Relaxed structures: Y3NiZn2Al3

In Y3NiZn2Al3, every Ni atom was replaced by Co, Pd or Au. Each began in the structure of Y3NiZn2Al3, and the atoms and the lattice relaxed within its symmetry.

Y3NiZn2Al3 (P-62m), relaxed in MS-B86bl (VASP):
{"group": "P-62m", "cell": {"a": 7.052, "c": 4.119}, "sites": [["Al", "3g", 0, 0.7715, 0.5], ["Ni", "1a", 0, 0, 0], ["Y", "3f", 0, 0.4023, 0], ["Zn", "2d", "1/3", "2/3", 0.5]]}

Y3CoZn2Al3 (P-62m), relaxed in PBEsol (VASP):
{"group": "P-62m", "cell": {"a": 6.888, "c": 4.15}, "sites": [["Al", "3g", 0, 0.7725, 0.5], ["Co", "1a", 0, 0, 0], ["Y", "3f", 0, 0.402, 0], ["Zn", "2d", "1/3", "2/3", 0.5]]}

Y3CoZn2Al3 (P-62m), relaxed in MS-B86bl (VASP):
{"group": "P-62m", "cell": {"a": 7.026, "c": 4.139}, "sites": [["Al", "3g", 0, 0.7738, 0.5], ["Co", "1a", 0, 0, 0], ["Y", "3f", 0, 0.3999, 0], ["Zn", "2d", "1/3", "2/3", 0.5]]}

Y3PdZn2Al3 (P-62m), relaxed in PBEsol (VASP):
{"group": "P-62m", "cell": {"a": 6.885, "c": 4.282}, "sites": [["Al", "3g", 0, 0.7647, 0.5], ["Pd", "1a", 0, 0, 0], ["Y", "3f", 0, 0.4179, 0], ["Zn", "2d", "1/3", "2/3", 0.5]]}

Y3PdZn2Al3 (P-62m), relaxed in MS-B86bl (VASP):
{"group": "P-62m", "cell": {"a": 6.993, "c": 4.306}, "sites": [["Al", "3g", 0, 0.7659, 0.5], ["Pd", "1a", 0, 0, 0], ["Y", "3f", 0, 0.4164, 0], ["Zn", "2d", "1/3", "2/3", 0.5]]}

Y3AuZn2Al3 (P-62m), relaxed in PBEsol (VASP):
{"group": "P-62m", "cell": {"a": 6.976, "c": 4.228}, "sites": [["Al", "3g", 0, 0.7579, 0.5], ["Au", "1a", 0, 0, 0], ["Y", "3f", 0, 0.422, 0], ["Zn", "2d", "1/3", "2/3", 0.5]]}

Y3AuZn2Al3 (P-62m), relaxed in MS-B86bl (VASP):
{"group": "P-62m", "cell": {"a": 7.075, "c": 4.249}, "sites": [["Al", "3g", 0, 0.7597, 0.5], ["Au", "1a", 0, 0, 0], ["Y", "3f", 0, 0.4204, 0], ["Zn", "2d", "1/3", "2/3", 0.5]]}

Y3AuZn2Al3 (P-62m), held on the lattice of Y3NiZn2Al3, relaxed in r2SCAN (VASP):
{"group": "P-62m", "cell": {"a": 6.989, "c": 4.144}, "sites": [["Al", "3g", 0, 0.7593, 0.5], ["Au", "1a", 0, 0, 0], ["Y", "3f", 0, 0.4214, 0], ["Zn", "2d", "1/3", "2/3", 0.5]]}

Y3AuZn2Al3 (P-62m), held on the lattice of Y3NiZn2Al3, relaxed in PBEsol (VASP):
{"group": "P-62m", "cell": {"a": 6.936, "c": 4.105}, "sites": [["Al", "3g", 0, 0.7572, 0.5], ["Au", "1a", 0, 0, 0], ["Y", "3f", 0, 0.4214, 0], ["Zn", "2d", "1/3", "2/3", 0.5]]}

Y3AuZn2Al3 (P-62m), held on the lattice of Y3NiZn2Al3, relaxed in MS-B86bl (VASP):
{"group": "P-62m", "cell": {"a": 7.051, "c": 4.119}, "sites": [["Al", "3g", 0, 0.759, 0.5], ["Au", "1a", 0, 0, 0], ["Y", "3f", 0, 0.4192, 0], ["Zn", "2d", "1/3", "2/3", 0.5]]}
